Relaxed surfaces of Al9Fe6Ge (P4/nmm)

Miller indices refer to the conventional cell with roughly a = 6.0 Å, c = 11.2 Å. A slab's termination, or an adsorbate's site, needn't be the most stable one. Unless it was free, the lattice is the bulk crystal's, which may come from another functional.

A (001) slab (18 Al, 12 Fe and 2 Ge atoms), relaxed in r2SCAN with the first 11 atoms held:
32
Lattice="5.9586 0 0 0 5.9586 0 0 0 23.7296" pbc="T T F"
Al 1.49 1.49 11.335
Al 4.469 1.49 11.315
Al 1.49 4.469 11.315
Ge 4.469 4.469 11.31
Fe 2.995 2.995 12.52
Fe 5.943 2.995 12.521
Fe 2.995 5.943 12.521
Fe 5.943 5.943 12.52
Al 1.49 1.49 13.961
Al 4.469 1.49 13.985
Al 1.49 4.469 13.985
Al 0.005 0.005 7.043
Al 2.974 0.005 7.044
Al 0.005 2.974 7.044
Al 2.974 2.974 7.043
Fe 1.49 1.49 8.282
Fe 4.469 1.49 8.336
Fe 1.49 4.469 8.336
Fe 4.469 4.469 8.29
Al 0.013 0.013 9.662
Al 2.967 0.012 9.662
Al 0.012 2.967 9.662
Al 2.966 2.966 9.662
Al 4.469 4.469 14.001
Fe 0.01 0.01 15.485
Fe 2.969 0.011 15.489
Fe 0.011 2.969 15.489
Fe 2.969 2.969 15.485
Ge 1.49 1.49 16.672
Al 4.469 1.49 16.67
Al 1.49 4.469 16.67
Al 4.469 4.469 16.687
